Relaxed surfaces of Cr3IrN (Pm-3m)

Miller indices refer to the conventional cell with roughly a = 3.9 Å. A slab's termination, or an adsorbate's site, needn't be the most stable one. Unless it was free, the lattice is the bulk crystal's, which may come from another functional.

A (100) slab (9 Cr, 3 Ir and 3 N atoms, net moment 4.6 μB), relaxed in RPBE with the first 7 atoms held:
15
Lattice="3.8672 0 0 0 3.8774 0 0 0 23.9879" pbc="T T F"
Cr 1.934 1.939 5.829
Ir 0 0 6.02
N 1.934 1.939 7.778
Cr 1.934 0 7.852
Cr 0 1.939 7.931
Ir 0 0 9.777
Cr 1.934 1.939 9.777
Cr 1.934 0 11.696
Cr 0 1.939 11.704
N 1.934 1.939 11.712
Cr 1.934 1.939 13.641
Ir 0 0 13.664
Cr 1.934 0 15.436
Cr 0 1.939 15.431
N 1.934 1.939 15.734

A (100) slab with CO added as an adsorbate (1 C, 36 Cr, 12 Ir, 12 N and 1 O atoms, net moment 18 μB), relaxed in RPBE with the first 32 atoms held:
62
Lattice="0 7.7549 0 -7.7343 -3.8774 0 0 0 23.9879" pbc="T T F"
N -5.801 -1.939 5.753
N -5.801 1.939 5.753
N -1.934 1.939 5.753
N -1.934 5.816 5.753
Cr -5.801 0 6.046
Cr -1.934 0 6.046
Cr -5.801 3.877 6.046
Cr -1.934 3.877 6.046
Cr -3.867 -1.939 6.055
Cr -3.867 1.939 6.055
Cr 0 1.939 6.055
Cr 0 5.816 6.055
Cr -5.801 -1.939 7.844
Ir -3.867 0 7.82
Ir 0 0 7.82
Cr -5.801 1.939 7.844
Cr -1.934 1.939 7.844
Ir -3.867 3.877 7.82
Ir 0 3.877 7.82
Cr -1.934 5.816 7.844
N -5.801 -1.939 9.777
Cr -3.867 -1.939 9.777
Cr -5.801 0 9.777
Cr -1.934 0 9.777
N -5.801 1.939 9.777
Cr -3.867 1.939 9.777
N -1.934 1.939 9.777
Cr 0 1.939 9.777
Cr -5.801 3.877 9.777
Cr -1.934 3.877 9.777
N -1.934 5.816 9.777
Cr 0 5.816 9.777
Cr -5.808 -1.937 11.708
Ir -3.866 0 11.691
Ir 0 0 11.717
Cr -5.807 1.937 11.708
Cr -1.927 1.941 11.708
Ir -3.869 3.877 11.691
Ir 0 3.877 11.708
Cr -1.927 5.814 11.708
Cr -3.867 -1.939 13.542
Cr -3.867 1.938 13.542
Cr -5.773 0 13.621
Cr -1.955 0 13.603
Cr 0 1.972 13.576
Cr -5.78 3.877 13.603
Cr -1.962 3.877 13.621
Cr 0 5.782 13.576
N -5.804 -1.942 13.704
N -5.804 1.942 13.704
N -1.931 1.935 13.704
N -1.931 5.819 13.704
Ir -3.866 0 15.445
Ir -3.868 3.877 15.445
Ir 0 3.876 15.418
Cr -5.783 -1.929 15.649
Ir 0 0 15.645
Cr -5.783 1.927 15.649
Cr -1.951 1.949 15.649
Cr -1.952 5.804 15.649
C -0.006 7.74 17.503
O -0.009 7.73 18.675

A (100) slab with CO added as an adsorbate (1 C, 36 Cr, 12 Ir, 12 N and 1 O atoms, net moment 16.9 μB), relaxed in RPBE with the first 32 atoms held:
62
Lattice="0 7.7549 0 -7.7343 -3.8774 0 0 0 23.9879" pbc="T T F"
N -5.801 -1.939 5.753
N -5.801 1.939 5.753
N -1.934 1.939 5.753
N -1.934 5.816 5.753
Cr -5.801 0 6.046
Cr -1.934 0 6.046
Cr -5.801 3.877 6.046
Cr -1.934 3.877 6.046
Cr -3.867 -1.939 6.055
Cr -3.867 1.939 6.055
Cr 0 1.939 6.055
Cr 0 5.816 6.055
Cr -5.801 -1.939 7.844
Ir -3.867 0 7.82
Ir 0 0 7.82
Cr -5.801 1.939 7.844
Cr -1.934 1.939 7.844
Ir -3.867 3.877 7.82
Ir 0 3.877 7.82
Cr -1.934 5.816 7.844
N -5.801 -1.939 9.777
Cr -3.867 -1.939 9.777
Cr -5.801 0 9.777
Cr -1.934 0 9.777
N -5.801 1.939 9.777
Cr -3.867 1.939 9.777
N -1.934 1.939 9.777
Cr 0 1.939 9.777
Cr -5.801 3.877 9.777
Cr -1.934 3.877 9.777
N -1.934 5.816 9.777
Cr 0 5.816 9.777
Cr -5.802 -1.939 11.708
Ir -3.865 0.001 11.703
Cr -5.814 1.938 11.706
Cr -1.926 1.938 11.705
Ir -3.865 3.876 11.703
Ir -0.004 3.88 11.701
Cr -1.929 5.816 11.724
Ir -0.005 7.752 11.701
Cr -3.866 1.939 13.513
Cr -0.004 1.939 13.533
Cr 0 5.816 13.55
Cr -5.786 -0.001 13.622
Cr -5.787 3.878 13.622
Cr -3.859 5.816 13.556
N -5.803 -1.939 13.703
Cr -1.956 -0.005 13.679
N -5.798 1.939 13.7
N -1.937 1.939 13.695
Cr -1.955 3.882 13.679
N -1.921 5.816 13.733
Ir -7.699 -3.849 15.45
Ir -7.698 -0.029 15.45
Ir -3.93 -0.017 15.509
Ir -3.93 3.893 15.509
Cr -5.87 1.938 15.642
Cr -1.95 1.937 15.64
Cr -5.899 -1.94 15.657
Cr -1.767 5.816 15.752
C -3.943 -1.939 16.392
O -3.002 5.816 17.315

A (100) slab (36 Cr, 12 Ir and 12 N atoms, net moment 18.6 μB), relaxed in RPBE with the first 32 atoms held:
60
Lattice="0 7.7549 0 -7.7343 -3.8774 0 0 0 23.9879" pbc="T T F"
N -5.801 -1.939 5.753
N -5.801 1.939 5.753
N -1.934 1.939 5.753
N -1.934 5.816 5.753
Cr -5.801 0 6.046
Cr -1.934 0 6.046
Cr -5.801 3.877 6.046
Cr -1.934 3.877 6.046
Cr -3.867 -1.939 6.055
Cr -3.867 1.939 6.055
Cr 0 1.939 6.055
Cr 0 5.816 6.055
Cr -5.801 -1.939 7.844
Ir -3.867 0 7.82
Ir 0 0 7.82
Cr -5.801 1.939 7.844
Cr -1.934 1.939 7.844
Ir -3.867 3.877 7.82
Ir 0 3.877 7.82
Cr -1.934 5.816 7.844
N -5.801 -1.939 9.777
Cr -3.867 -1.939 9.777
Cr -5.801 0 9.777
Cr -1.934 0 9.777
N -5.801 1.939 9.777
Cr -3.867 1.939 9.777
N -1.934 1.939 9.777
Cr 0 1.939 9.777
Cr -5.801 3.877 9.777
Cr -1.934 3.877 9.777
N -1.934 5.816 9.777
Cr 0 5.816 9.777
Cr -5.8 -1.94 11.71
Ir -3.866 0 11.7
Ir 0 0 11.7
Cr -5.8 1.94 11.709
Cr -1.934 1.938 11.71
Ir -3.869 3.877 11.7
Ir 0 3.877 11.701
Cr -1.934 5.817 11.71
Cr -3.867 -1.939 13.553
Cr -5.798 0 13.625
Cr -1.929 0 13.629
Cr -3.867 1.938 13.553
Cr 0 1.942 13.559
Cr -5.806 3.877 13.629
Cr -1.937 3.877 13.625
Cr 0 5.812 13.558
N -5.801 -1.939 13.708
N -5.801 1.938 13.708
N -1.934 1.939 13.708
N -1.934 5.816 13.708
Ir -3.868 0 15.461
Ir 0 0 15.464
Ir -3.867 3.877 15.461
Ir 0 3.876 15.459
Cr -5.799 -1.945 15.655
Cr -5.798 1.943 15.655
Cr -1.936 1.933 15.655
Cr -1.936 5.82 15.655
